Relaxed crystal structures

Ru2FeSn (Fm-3m), relaxed in PBE:
{"group": "Fm-3m", "cell": {"a": 6.226}, "sites": [["Ru", "8c", 0.25, 0.25, 0.25], ["Fe", "4a", 0, 0, 0], ["Sn", "4b", 0.5, 0.5, 0.5]]}

Rh2FeSn (I4/mmm), relaxed in PBE:
{"group": "I4/mmm", "cell": {"a": 4.147, "c": 7.089}, "sites": [["Rh", "4d", 0, 0.5, 0.25], ["Fe", "2a", 0, 0, 0], ["Sn", "2b", 0, 0, 0.5]]}

Au2MnSn (Fm-3m), relaxed in PBE:
{"group": "Fm-3m", "cell": {"a": 6.723}, "sites": [["Au", "8c", 0.25, 0.25, 0.25], ["Mn", "4a", 0, 0, 0], ["Sn", "4b", 0.5, 0.5, 0.5]]}

Fe3Sn (Fm-3m), relaxed in PBE:
{"group": "Fm-3m", "cell": {"a": 6.015}, "sites": [["Fe", "8c", 0.25, 0.25, 0.25], ["Fe", "4a", 0, 0, 0], ["Sn", "4b", 0.5, 0.5, 0.5]]}

Li2MnSn (Fm-3m), relaxed in PBE:
{"group": "Fm-3m", "cell": {"a": 6.426}, "sites": [["Li", "8c", 0.25, 0.25, 0.25], ["Mn", "4a", 0, 0, 0], ["Sn", "4b", 0.5, 0.5, 0.5]]}

Ni2FeSn (Fm-3m), relaxed in PBE:
{"group": "Fm-3m", "cell": {"a": 6.011}, "sites": [["Ni", "8c", 0.25, 0.25, 0.25], ["Fe", "4a", 0, 0, 0], ["Sn", "4b", 0.5, 0.5, 0.5]]}
